Relaxed point defects in In2Se3 (I41/amd)

Each is one defect in a periodic cell, named by the atoms that it adds and removes. Nearby atoms may have rearranged, and its site needn't be the most stable one. Unless it was free, the lattice is the bulk crystal's, which may come from another functional.

One Se vacancy (In32Se47, charge +2), relaxed in r2SCAN+rVV10:
79
Lattice="-8.0086 -8.0086 0 8.0086 -8.0086 0 -4.0043 -4.0043 16.9273" pbc="T T T"
Se -1.941 -14.029 0.028
Se 1.944 -14.024 0.029
In -0.012 -7.999 0.002
Se -1.895 -5.956 0.028
Se 1.892 -5.965 0.022
In 0.002 -3.968 0.167
In -4.052 -10.025 1.492
In 4.05 -9.986 1.457
Se -0.008 -16.022 2.663
Se 0.011 -12.078 2.687
Se 0.004 -7.964 2.703
In 1.798 -14.063 2.789
In -1.808 -14.044 2.782
In -1.816 -6.022 2.815
In 1.818 -6.005 2.804
Se -3.999 -4.19 2.835
Se -0.011 -4.037 2.815
Se -4.012 -12.212 2.895
Se -4.016 -7.814 2.89
Se 4.014 -7.839 2.925
In 4.02 -11.815 5.448
Se -2.197 -14.004 5.513
Se 2.209 -6.009 5.533
In -4.013 -11.801 5.591
In -4.022 -8.2 5.604
In 4.015 -8.173 5.649
Se -5.772 -5.967 5.556
Se -2.249 -5.97 5.582
Se -5.988 -9.981 5.737
Se -2.046 -9.976 5.733
Se 2.079 -10.055 5.856
Se 5.953 -10.045 5.86
In -0.006 -13.894 6.895
In 0.009 -5.883 6.902
Se -4.005 -11.929 8.374
In -5.912 -9.925 8.415
In -2.101 -9.922 8.409
Se 4.005 -8.047 8.431
In -1.82 -17.72 8.463
Se -8.004 -11.843 8.506
Se -0.009 -11.842 8.5
In 1.823 -9.722 8.457
Se -4.008 -8 8.549
Se -7.893 -7.934 8.509
Se -0.108 -7.939 8.502
In -4.005 -13.94 10.001
Se -9.928 -9.998 11.091
Se -6.008 -9.972 11.14
Se -1.994 -9.978 11.132
Se 1.93 -10 11.087
In -8.086 -11.936 11.232
In 0.094 -11.944 11.227
In -7.955 -8.106 11.328
In -0.051 -8.111 11.317
In -3.993 -8.026 11.299
Se -6.082 -6.081 11.328
Se -1.922 -6.081 11.326
Se -6.204 -13.99 11.384
Se -1.806 -13.985 11.384
Se -0.004 -15.805 14.018
Se -7.995 -12.173 13.958
Se -0.018 -12.169 13.956
Se -4.004 -7.959 14.038
Se 0.002 -7.8 14.009
In -5.833 -5.943 14
In -2.175 -5.941 13.998
In -5.82 -14.009 14.139
In -2.197 -13.993 14.132
Se -4.003 -15.967 14.235
Se -4.017 -12.038 14.236
Se -4.003 -4.006 14.191
In -7.999 -9.993 15.388
In -0.007 -9.989 15.388
Se -5.894 -6.025 16.794
Se -2.108 -6.033 16.8
In -4.003 -16.023 16.923
Se -5.946 -14.004 16.897
Se -2.073 -13.989 16.886
In 4.012 -12 16.88

One Se vacancy (In32Se47, charge -2), relaxed in r2SCAN+rVV10:
79
Lattice="-8.0086 -8.0086 0 8.0086 -8.0086 0 -4.0043 -4.0043 16.9273" pbc="T T T"
Se -1.875 -10.016 0.038
Se -1.985 -6.022 0.05
Se 1.869 -2.002 0.031
In -0.021 -15.903 0.085
Se -1.981 -14.002 0.069
Se 1.985 -14.03 0.068
In 0.023 -12.13 0.09
In 0.019 -7.9 0.079
Se 1.974 -5.996 0.062
In -0.028 -4.119 0.075
In -4.01 -10.012 1.505
In 4 -10.012 1.464
Se 0.002 -16.004 2.794
In -1.803 -14.027 2.772
In 1.798 -14.015 2.774
Se -0.004 -12.036 2.797
Se -0.013 -7.993 2.785
In -1.8 -5.997 2.753
In 1.785 -6.014 2.764
Se -0.002 -4.018 2.782
Se -4.016 -12.202 2.933
Se -3.999 -7.825 2.934
Se 3.992 -7.84 2.921
Se -3.998 -4.176 2.922
Se -2.236 -14.022 5.534
Se -5.77 -6.002 5.535
Se -2.183 -6 5.541
Se 2.185 -6.012 5.542
In -4.034 -11.807 5.623
In 4.039 -11.801 5.629
In -3.966 -8.214 5.627
In 3.968 -8.223 5.628
Se -5.988 -9.977 5.782
Se -2.011 -10.046 5.78
Se 2.013 -10.048 5.787
Se 5.997 -9.977 5.78
In 0.001 -14.014 6.832
In 0 -6.009 6.961
Se -4.047 -11.902 8.389
Se 4.063 -11.896 8.395
Se -3.946 -8.127 8.39
Se 3.962 -8.129 8.392
Se 0.008 -11.99 8.487
In -9.966 -9.99 8.484
In -6.029 -9.993 8.484
In -1.961 -10.036 8.483
In 1.981 -10.035 8.492
Se -7.998 -8.036 8.478
Se -7.999 -11.951 8.584
Se 0.008 -8.077 8.585
In -4.203 -14.019 9.864
In -3.804 -6.01 9.863
Se -1.902 -17.914 11.205
In 0.01 -15.989 11.229
Se -2.048 -14.03 11.208
In -0.001 -12.049 11.242
Se -1.912 -10.122 11.205
Se 1.915 -10.122 11.216
Se -6.086 -9.909 11.208
Se -5.959 -6.019 11.209
Se -6.23 -14.02 11.427
In -8 -11.801 11.433
In -0.001 -8.228 11.434
Se -1.775 -6.007 11.424
Se -0.001 -13.954 13.492
In -2.518 -14.022 14.068
Se -8.005 -12.126 14.106
Se -0.003 -7.882 14.104
In -5.496 -5.998 14.082
In -6.009 -14.018 14.233
In -2.002 -5.997 14.225
Se -4.105 -16.023 14.268
Se -4.106 -12.019 14.26
Se -3.908 -8.001 14.258
Se -3.903 -3.997 14.263
In -0.003 -10.674 15.028
In -8.021 -9.333 15.018
Se -2.119 -14.021 16.877
Se -5.895 -6.004 16.878

One Se vacancy (In32Se47, charge +1, atomic moments summing to 0.7 μB), relaxed in r2SCAN+rVV10:
79
Lattice="-8.0086 -8.0086 0 8.0086 -8.0086 0 -4.0043 -4.0043 16.9273" pbc="T T T"
Se -1.925 -14.021 0.036
Se 1.934 -14.013 0.043
Se -1.915 -5.979 0.037
Se 1.909 -5.981 0.026
In 0.006 -3.98 0.086
In -4.033 -10.002 1.506
In 4.035 -9.969 1.45
Se -0.011 -16.006 2.677
Se 0.013 -12.068 2.696
Se 0.009 -7.966 2.697
In 1.804 -14.054 2.802
In -1.811 -14.024 2.788
In -1.816 -6.025 2.81
In 1.816 -5.994 2.795
Se -4.002 -4.176 2.826
Se -0.018 -4.039 2.76
Se -4.011 -12.203 2.891
Se -4.01 -7.815 2.927
Se 4.01 -7.829 2.917
In 4.015 -11.831 5.443
Se -2.198 -14.018 5.513
Se 2.201 -6.017 5.521
In -4.015 -11.824 5.603
In 4.011 -8.188 5.624
Se -5.776 -5.97 5.554
Se -2.243 -5.974 5.567
Se -5.999 -10.027 5.739
Se -2.034 -10.022 5.727
In -4.021 -8.23 5.661
Se 2.076 -10.068 5.845
Se 5.949 -10.059 5.848
In -0.004 -13.863 6.881
In 0.004 -5.85 6.881
Se -4.001 -11.959 8.386
In -5.914 -9.954 8.419
In -2.091 -9.948 8.405
In 1.823 -9.707 8.448
Se 4.008 -8.042 8.392
In -1.81 -17.703 8.451
Se -8.018 -11.842 8.507
Se 0.013 -11.838 8.5
Se -4.004 -8.026 8.48
Se -7.878 -7.922 8.489
Se -0.115 -7.929 8.475
In -4.003 -13.984 10.017
Se -1.958 -17.949 11.079
Se -6.042 -9.997 11.147
Se -1.959 -10 11.131
Se 1.965 -9.945 11.078
In -8.135 -11.914 11.25
In 0.128 -11.913 11.248
Se 1.923 -14.069 11.345
In -7.96 -8.095 11.319
In -0.045 -8.094 11.298
In -3.998 -8.039 11.305
Se -1.918 -6.058 11.342
Se -6.203 -13.991 11.378
Se -1.806 -13.989 11.38
Se -0.008 -15.819 14.024
Se -8.002 -12.173 13.981
Se -0.012 -12.166 13.98
Se 0.002 -7.813 14.01
In -2.167 -5.952 14.026
In -5.842 -5.943 14.024
In -5.826 -14.009 14.118
In -2.196 -13.998 14.111
Se -4.01 -7.951 14.143
Se -4.006 -15.966 14.231
Se -4.018 -12.039 14.229
Se -3.999 -4.01 14.208
In -8.01 -10.003 15.403
In 0.005 -9.994 15.404
Se -5.907 -6.012 16.811
Se -2.084 -6.015 16.824
In -4.003 -16.012 16.925
Se -5.944 -14.006 16.889
Se -2.079 -13.989 16.871
In -12 -12.006 16.893
In -4.021 -12.002 16.922

One In vacancy (In31Se48, charge -3), loosely relaxed in r2SCAN+rVV10:
79
Lattice="-8.0086 -8.0086 0 8.0086 -8.0086 0 -4.0043 -4.0043 16.9273" pbc="T T T"
In -0.01 -15.985 0.014
In 0.014 -12.046 0.014
Se -1.942 -6.011 0.016
Se 1.946 -6.002 0.014
Se -1.952 -14.011 0.098
Se 1.957 -14.02 0.096
In -4.003 -10.013 1.507
In 4.003 -10.012 1.515
Se 0.007 -7.96 2.649
Se 0.003 -15.976 2.69
Se 0.006 -12.053 2.691
Se 0 -4.057 2.651
In -1.838 -6.012 2.815
In 1.845 -6.006 2.814
Se -4.005 -12.183 2.906
Se -3.996 -7.843 2.904
Se 4.002 -7.839 2.906
Se -3.994 -4.177 2.906
In -1.823 -14.014 2.979
In 1.831 -14.014 2.98
Se -2.167 -6.008 5.524
Se 2.171 -6.007 5.525
Se -2.182 -14.014 5.61
Se -5.823 -6.01 5.61
In -3.901 -11.895 5.692
In 3.907 -11.899 5.691
In -4.104 -8.129 5.69
In 4.103 -8.127 5.69
Se -5.933 -10.09 5.772
Se -2.076 -9.933 5.778
Se 2.077 -9.937 5.771
Se -2.078 -2.081 5.776
In 0.002 -6.008 6.913
In -1.927 -17.923 8.462
Se -8.014 -11.968 8.518
Se -0.002 -11.989 8.456
Se -4.051 -11.919 8.464
Se 4.04 -11.92 8.462
In -1.924 -10.11 8.465
In 1.917 -10.108 8.46
In -6.094 -9.916 8.46
Se -3.968 -8.106 8.462
Se -0.002 -8.056 8.517
Se 3.958 -8.104 8.46
Se -8.014 -8.037 8.46
In -3.986 -14.017 9.965
In -4.027 -6.008 9.964
In -0.001 -11.8 11.11
In -8.011 -8.224 11.115
Se -9.988 -10.038 11.181
Se -6.036 -10.041 11.182
Se -1.978 -9.985 11.184
Se 1.976 -9.987 11.182
In -8.013 -11.827 11.256
In -0.001 -8.2 11.259
Se -6.193 -14.019 11.398
Se -1.812 -14.02 11.382
Se 1.809 -14.013 11.384
Se -1.822 -6.008 11.4
Se 0 -15.843 13.943
Se -0.005 -12.188 13.94
Se -8.006 -12.202 14.011
Se -0.005 -7.822 14.011
In -5.822 -14.039 14.103
In -2.165 -14.038 14.082
In -5.849 -5.983 14.084
In -2.189 -5.984 14.104
Se -3.998 -16.001 14.247
Se -4 -12.072 14.219
Se -4.013 -7.949 14.222
Se -4.013 -4.022 14.248
In -8.043 -9.988 15.383
In 0.04 -10.036 15.384
Se -5.925 -14.024 16.867
Se -2.063 -14.024 16.852
In -3.992 -12.009 16.899
In -4.014 -8.009 16.903
Se -5.945 -5.997 16.856
Se -2.083 -5.996 16.868

One In vacancy (In31Se48, charge -2, atomic moments summing to 0.7 μB), relaxed in r2SCAN+rVV10:
79
Lattice="-8.0086 -8.0086 0 8.0086 -8.0086 0 -4.0043 -4.0043 16.9273" pbc="T T T"
In -0.01 -15.981 0.019
In 0.012 -12.049 0.018
Se -1.941 -6.01 0.01
Se 1.945 -6.004 0.008
Se -1.953 -14.012 0.101
Se 1.957 -14.02 0.098
In -4.003 -10.012 1.51
In 4.002 -10.011 1.52
Se 0.003 -15.981 2.705
Se 0.005 -12.047 2.703
Se 0.007 -7.962 2.658
Se 0.002 -4.058 2.66
In -1.838 -6.013 2.796
In 1.848 -6.007 2.794
Se -4.003 -12.186 2.917
Se -3.999 -7.838 2.916
Se 4.006 -7.834 2.92
Se -3.996 -4.181 2.917
In -1.817 -14.013 2.974
In 1.825 -14.014 2.97
Se -2.165 -6.005 5.523
Se 2.17 -6.009 5.524
Se -2.164 -14.012 5.624
Se -5.843 -6.007 5.62
In -3.913 -11.903 5.685
In 3.914 -11.905 5.685
In -4.098 -8.116 5.685
In 4.097 -8.119 5.688
Se -5.941 -10.079 5.767
Se -2.069 -9.939 5.769
Se 2.065 -9.942 5.764
Se -2.068 -2.074 5.773
In 0.002 -6.009 6.929
In -1.944 -17.928 8.466
Se -8.013 -11.955 8.505
Se -0.005 -11.986 8.451
Se -4.052 -11.922 8.452
Se 4.041 -11.926 8.451
In -1.939 -10.104 8.464
In 1.931 -10.109 8.46
In -6.078 -9.917 8.464
Se -3.966 -8.101 8.452
Se -0.001 -8.071 8.505
Se 3.955 -8.1 8.452
Se -8.015 -8.04 8.46
In -3.987 -14.016 9.972
In -4.025 -6.008 9.974
In -0.001 -11.814 11.122
In -8.01 -8.213 11.131
Se -9.988 -10.034 11.175
Se -6.032 -10.034 11.176
Se -1.979 -9.994 11.174
Se 1.977 -9.997 11.173
In -8.009 -11.828 11.253
In 0.001 -8.203 11.257
Se -6.197 -14.02 11.389
Se -1.811 -14.021 11.38
Se 1.808 -14.014 11.38
Se -1.816 -6.008 11.389
Se 0.002 -15.842 13.946
Se -0.006 -12.188 13.944
Se -8.005 -12.201 14.001
Se -0.006 -7.823 14.001
In -5.822 -14.046 14.104
In -2.162 -14.045 14.092
In -5.852 -5.976 14.093
In -2.188 -5.977 14.104
Se -3.998 -12.08 14.219
Se -4.014 -7.94 14.222
Se -4.014 -4.019 14.25
Se -3.998 -16.004 14.25
In -8.048 -9.992 15.382
In 0.044 -10.033 15.383
Se -5.926 -14.026 16.873
Se -2.066 -14.025 16.862
In -3.996 -12.011 16.899
In -4.011 -8.007 16.903
Se -5.943 -5.996 16.866
Se -2.082 -5.994 16.874

One interstitial Se atom (In32Se49, charge -2), loosely relaxed in r2SCAN+rVV10:
81
Lattice="-8.0086 -8.0086 0 8.0086 -8.0086 0 -4.0043 -4.0043 16.9273" pbc="T T T"
Se -1.934 -14.035 0.004
Se -2.027 -6.077 0.019
Se 1.875 -13.791 0.104
In -7.889 -7.998 0.11
Se -5.553 -9.076 0.806
In 4.049 -9.948 1.515
Se -0.064 -3.983 2.592
Se -0.04 -11.956 2.708
Se -0.012 -7.889 2.667
In 1.872 -5.83 2.694
Se -0.168 -15.819 2.831
In -1.959 -13.878 2.796
In -2.04 -9.903 2.828
In -1.876 -5.914 2.832
In 1.811 -14.001 2.893
Se -4.008 -12.081 2.862
Se 3.938 -7.776 2.904
Se -4.041 -4.098 2.928
Se -3.949 -7.684 3.013
Se 2.133 -5.966 5.495
Se -2.246 -13.932 5.576
In -4.124 -11.806 5.556
In 4.079 -11.764 5.628
In 4.017 -8.125 5.618
Se -5.849 -5.911 5.621
Se -2.157 -5.93 5.591
Se -2.118 -9.967 5.742
Se 2.069 -9.974 5.747
In -4.092 -8.091 5.651
Se -6.04 -9.949 5.784
Se 6.001 -9.927 5.777
In -0.057 -13.997 6.947
In 0.021 -5.904 6.981
Se -4.045 -11.914 8.379
Se 4.025 -11.909 8.398
In 2.001 -10.007 8.41
Se -4.024 -8.055 8.416
Se -0.025 -8.071 8.439
Se 3.984 -8.034 8.399
In -2.019 -17.955 8.484
Se -0.034 -11.904 8.491
In -6.037 -9.989 8.479
In -2.055 -10.006 8.507
Se -8.023 -8.035 8.544
Se -8.042 -11.889 8.588
In -4.02 -13.97 9.981
In -4.029 -5.971 9.977
Se 2.011 -10.017 11.076
Se -2.007 -17.969 11.191
Se -6.07 -9.972 11.169
Se -1.954 -9.986 11.173
In 0.057 -8.188 11.162
Se -6.225 -13.966 11.346
In 0.015 -11.799 11.26
In -8.04 -8.157 11.321
Se -1.82 -13.979 11.366
Se 1.798 -13.975 11.378
In -8.053 -11.772 11.378
Se -1.828 -6.007 11.353
Se 0.091 -7.942 13.824
Se -0.03 -15.822 14.027
Se -8.05 -12.26 14.041
Se 0.024 -12.221 13.968
In -2.263 -6.237 14.033
Se -3.998 -15.999 14.148
In -5.814 -14.029 14.086
In -2.191 -14.038 14.121
Se -3.995 -12.061 14.147
Se -4.204 -8.095 14.052
In -5.818 -5.962 14.123
Se -3.869 -4.129 14.328
In -8.144 -10.052 15.391
In -0.002 -10.027 15.37
Se -1.691 -7.006 16.517
In -4.093 -12.116 16.846
In -4.132 -8.145 16.779
In -4.107 -15.943 16.855
Se -5.996 -14.034 16.877
Se -2.066 -14.01 16.88
Se -2.113 -10.228 16.881
Se -5.87 -5.978 16.869

One interstitial Se atom (In32Se49, charge -1, atomic moments summing to 0.7 μB), loosely relaxed in r2SCAN+rVV10:
81
Lattice="-8.0086 -8.0086 0 8.0086 -8.0086 0 -4.0043 -4.0043 16.9273" pbc="T T T"
Se -1.937 -14.028 0.023
Se -2.024 -10.017 0.008
Se -2.026 -6.077 0.05
Se 1.863 -13.775 0.102
In -7.923 -7.982 0.083
Se -5.564 -9.017 0.729
In 4.005 -9.953 1.495
Se -0.018 -4.037 2.611
Se -0.07 -11.909 2.714
Se -0.034 -7.953 2.678
In 1.906 -5.874 2.686
Se -0.12 -15.778 2.819
In -1.945 -13.866 2.814
In -2.048 -9.903 2.817
In 1.841 -13.965 2.869
Se -3.98 -12.052 2.858
Se 3.957 -7.78 2.914
In -1.857 -5.944 2.858
Se -4.029 -4.104 2.938
Se -3.907 -7.724 3.009
In -4.129 -11.799 5.548
Se 2.14 -5.971 5.477
Se -2.254 -13.929 5.572
In 4.087 -11.76 5.649
In 4.022 -8.123 5.649
Se -5.842 -5.903 5.59
Se -2.164 -5.933 5.597
Se -2.114 -9.968 5.682
In -4.091 -8.09 5.652
Se 2.08 -9.973 5.754
Se -6.039 -9.944 5.777
Se 6.008 -9.923 5.79
In -0.054 -14 6.923
In 0.02 -5.904 6.965
Se -4.033 -11.897 8.362
Se 4.029 -11.916 8.408
In 2.007 -10.015 8.417
Se -4.012 -8.07 8.407
Se -0.024 -8.08 8.422
Se 3.986 -8.027 8.411
In -2.008 -17.95 8.489
Se -0.035 -11.902 8.475
In -6.042 -9.99 8.474
In -2.04 -10.006 8.515
Se -8.011 -8.025 8.539
Se -8.033 -11.898 8.58
In -4 -13.951 9.978
In -4.013 -5.982 9.983
Se 2.01 -10.014 11.079
In 0.052 -8.189 11.15
Se -1.995 -17.968 11.184
Se -6.061 -9.978 11.166
Se -1.955 -9.988 11.175
Se -6.221 -13.965 11.327
In 0.02 -11.8 11.256
In -8.023 -8.159 11.319
Se -1.811 -13.977 11.371
Se 1.803 -13.978 11.376
In -8.045 -11.776 11.372
Se -1.815 -6.016 11.359
Se 0.084 -7.945 13.822
Se -0.052 -15.83 14.031
Se -8.067 -12.262 14.047
Se 0.01 -12.226 13.971
In -2.269 -6.263 14.04
In -5.848 -14.009 14.058
In -2.214 -14.035 14.108
Se -4.225 -8.105 14.076
In -5.839 -5.976 14.131
Se -4.046 -15.978 14.163
Se -4.028 -12.059 14.162
Se -3.886 -4.15 14.314
In -8.122 -10.054 15.413
In 0.011 -10.031 15.373
Se -1.695 -7.005 16.54
In -4.134 -8.145 16.794
In -4.132 -15.923 16.864
Se -2.09 -14.005 16.87
In -4.12 -12.118 16.856
Se -2.115 -10.23 16.885
Se -5.874 -5.982 16.901

One interstitial In atom (In33Se48, charge +3), relaxed in r2SCAN+rVV10:
81
Lattice="-8.0086 -8.0086 0 8.0086 -8.0086 0 -4.0043 -4.0043 16.9273" pbc="T T T"
Se 1.917 -13.982 0.048
Se -1.915 -13.984 0.054
Se -1.914 -6.037 0.052
Se 1.915 -6.041 0.05
In -4.002 -10.011 1.464
In 3.996 -10.013 1.462
Se 0.005 -15.939 2.689
Se 0.002 -12.09 2.669
Se 0.001 -7.931 2.668
Se 0.001 -4.086 2.688
In -1.899 -14.094 2.794
In 1.907 -14.092 2.789
In -1.903 -5.931 2.793
In 1.905 -5.93 2.789
Se -3.962 -12.183 2.932
Se -3.965 -7.843 2.933
Se 3.967 -7.842 2.931
Se -4.041 -4.172 2.935
In 0.001 -10.012 4.244
Se -2.172 -13.97 5.532
Se -2.17 -6.051 5.532
Se 2.175 -6.051 5.529
Se -5.833 -5.959 5.53
In -4.102 -11.912 5.67
In -4.103 -8.106 5.673
In 4.102 -8.109 5.673
In -3.9 -3.903 5.676
Se -5.956 -10.009 5.775
Se -2.1 -10.01 5.791
Se 2.102 -10.012 5.792
Se 5.959 -10.008 5.782
In 0.004 -14.011 6.996
In 0.002 -6.013 6.995
Se -3.979 -11.932 8.407
Se 3.984 -11.931 8.413
Se -3.981 -8.096 8.41
Se 3.985 -8.09 8.408
Se -8.009 -11.942 8.511
Se 0.009 -11.904 8.531
In -10.007 -10.009 8.486
In -6.004 -10.017 8.485
Se -7.998 -8.083 8.513
Se 0.001 -8.12 8.53
In -2.002 -10.015 8.621
In 2.01 -10.008 8.624
In -4.002 -14.015 10.013
In -4.003 -6.01 10.014
Se -9.979 -10.004 11.153
Se -6.03 -10.022 11.156
Se -6.229 -14.016 11.347
Se -1.775 -14.017 11.346
In -8.017 -11.815 11.29
In 0.015 -11.82 11.336
Se -1.973 -10.018 11.264
Se 1.983 -10.004 11.268
In -7.993 -8.211 11.295
In -0.007 -8.203 11.337
Se 1.805 -14.018 11.384
Se -1.801 -6.007 11.383
Se 0.002 -15.828 14.009
In -5.825 -14.013 14.049
In -2.19 -14.022 14.045
Se -8.014 -12.204 14.005
Se 0.002 -12.223 14.039
Se -0.005 -7.801 14.039
Se -4.01 -15.986 14.113
Se -4.005 -12.048 14.11
In -5.815 -6.018 14.103
In -2.198 -5.996 14.1
Se -4 -7.974 14.233
Se -4.014 -4.041 14.233
In -8.006 -10.013 15.385
In 0.002 -10.013 15.39
In -4.006 -16.015 16.757
In -4.007 -12.016 16.753
Se -5.902 -14.013 16.855
Se -2.112 -14.017 16.851
In 4.003 -12.005 16.907
In -4 -8.014 16.906
Se -5.925 -6.01 16.89
Se -2.085 -6 16.886

One interstitial In atom (In33Se48, charge +1), relaxed in r2SCAN+rVV10:
81
Lattice="-8.0086 -8.0086 0 8.0086 -8.0086 0 -4.0043 -4.0043 16.9273" pbc="T T T"
Se 1.958 -14.05 0.026
Se -1.922 -14.006 0.008
Se -1.922 -6.021 0.008
Se 1.968 -5.973 0.034
In -4.044 -10.011 1.394
In 4.078 -10.011 1.502
Se -8.033 -8.102 2.628
Se -0.023 -3.919 2.632
Se 0.092 -12.235 2.652
Se 0.094 -7.782 2.657
In -1.831 -14.172 2.763
In -6.103 -6.275 2.803
In -1.834 -5.851 2.768
In 1.913 -5.739 2.812
Se -3.908 -12.138 2.929
Se -3.916 -7.884 2.926
Se 3.968 -7.81 2.879
Se -4.044 -4.206 2.877
In -1.37 -10.01 3.261
Se -2.191 -14.006 5.492
Se -5.816 -6.023 5.532
Se -2.19 -6.014 5.497
Se 2.197 -5.99 5.539
In 4.005 -11.815 5.587
In 4.013 -8.204 5.592
In -4.019 -11.866 5.737
Se 2.024 -10.006 5.713
Se 5.974 -10.013 5.71
In -4.021 -8.155 5.729
Se -5.942 -10.012 5.774
Se -2.032 -10.008 5.906
In -0.008 -14.007 6.933
In -0.005 -6.013 6.936
Se 3.996 -11.945 8.348
In 1.996 -10.01 8.413
In 5.986 -10.013 8.415
Se 4 -8.076 8.353
Se -8.026 -11.941 8.481
Se -3.989 -11.926 8.468
Se -0.008 -11.931 8.505
In -6.038 -10.009 8.466
Se -8.032 -8.081 8.475
Se -3.995 -8.087 8.459
Se 0.002 -8.085 8.514
In -2.017 -10.002 8.674
In -3.977 -14.064 9.983
In -3.982 -5.955 9.979
Se -2.027 -18.026 11.114
Se -6.089 -10.003 11.142
Se 2.055 -10.023 11.109
In -8.082 -8.207 11.247
Se 1.817 -14.037 11.34
In -8.061 -11.811 11.257
In 0.092 -11.83 11.279
Se -1.881 -10.003 11.297
In 0.12 -8.2 11.294
Se -1.772 -6.019 11.347
Se -6.175 -13.997 11.365
Se -1.783 -14.005 11.369
Se 0.03 -15.829 13.967
Se -7.97 -12.212 13.973
Se 0.059 -12.222 13.991
Se 0.069 -7.794 14
In -5.763 -6.024 14.028
In -2.153 -6.013 14.048
In -5.749 -13.996 14.064
In -2.124 -14.018 14.115
Se -3.946 -15.986 14.175
Se -3.93 -12.031 14.182
Se -3.963 -7.994 14.166
Se -3.97 -4.04 14.162
In -8.02 -10.015 15.339
In -0.007 -10.011 15.337
In -3.953 -16.06 16.836
In -3.942 -11.968 16.843
In 3.987 -12.012 16.841
In -4.018 -8.017 16.845
Se -5.935 -6.015 16.791
Se -2.088 -6.007 16.807
Se -5.87 -14.009 16.857
Se -2.067 -14.017 16.897

One interstitial In atom (In33Se48, charge +2, atomic moments summing to 0.6 μB), loosely relaxed in r2SCAN+rVV10:
81
Lattice="-8.0086 -8.0086 0 8.0086 -8.0086 0 -4.0043 -4.0043 16.9273" pbc="T T T"
Se -1.924 -14.005 0.027
Se 1.953 -14.044 0.032
Se -1.873 -10.006 0.001
Se -1.929 -6.026 0.025
Se 1.963 -5.982 0.037
In -4.107 -10.013 1.366
In 4.024 -10.012 1.475
Se 0.075 -12.195 2.646
Se -7.981 -8.046 2.635
Se 0.028 -3.973 2.635
Se 0.078 -7.828 2.652
In -1.82 -14.161 2.778
In -6.034 -6.245 2.786
In -1.823 -5.865 2.78
In 1.982 -5.766 2.792
Se -3.865 -12.103 2.928
Se -3.871 -7.918 2.923
Se 3.983 -7.814 2.887
Se -4.029 -4.204 2.885
In -1.263 -10.012 3.305
Se -2.196 -13.999 5.49
Se -5.816 -6.015 5.51
Se -2.197 -6.022 5.49
Se 2.197 -5.996 5.516
In 4 -11.817 5.609
In 4.01 -8.2 5.616
In -4.028 -11.87 5.73
Se 2.026 -10.006 5.721
Se 5.967 -10.014 5.723
In -4.031 -8.153 5.717
Se -5.939 -10.012 5.763
Se -2.028 -10.008 5.839
In -0.011 -13.998 6.925
In -0.012 -6.02 6.924
Se 3.993 -11.952 8.358
In 2 -10.008 8.425
In 5.996 -10.018 8.421
Se -3.978 -8.106 8.442
Se 4.002 -8.069 8.363
Se -8.013 -11.952 8.473
Se -3.973 -11.904 8.454
Se -0.012 -11.917 8.502
In -6.041 -10.005 8.459
Se -8.024 -8.071 8.468
Se -0.003 -8.093 8.514
In -2.003 -9.996 8.709
In -3.971 -14.045 9.983
In -3.976 -5.971 9.982
Se -10.017 -10.022 11.109
Se -6.075 -10.004 11.134
Se 2.06 -10.021 11.119
In -8.064 -8.209 11.242
Se 1.821 -14.039 11.34
In -8.039 -11.817 11.25
In 0.102 -11.829 11.285
Se -1.871 -10 11.322
In 0.13 -8.197 11.307
Se -1.762 -6.023 11.341
Se -6.172 -13.993 11.366
Se -1.771 -14.002 11.358
Se 0.004 -15.827 13.969
Se -7.991 -12.213 13.982
Se 0.035 -12.223 14
Se 0.049 -7.789 14.021
In -5.797 -6.023 14.045
In -2.19 -6.01 14.02
In -5.783 -13.996 14.083
In -2.159 -14.014 14.077
Se -3.982 -15.985 14.168
Se -3.97 -12.031 14.175
Se -3.997 -7.993 14.167
Se -4.003 -4.038 14.164
In -8.01 -10.01 15.342
In 0.008 -10.016 15.347
In -3.967 -16.062 16.817
In -3.959 -11.97 16.826
In 3.973 -12.005 16.84
In -4.035 -8.031 16.842
Se -5.939 -6.017 16.828
Se -2.127 -6.011 16.784
Se -2.096 -14.017 16.871
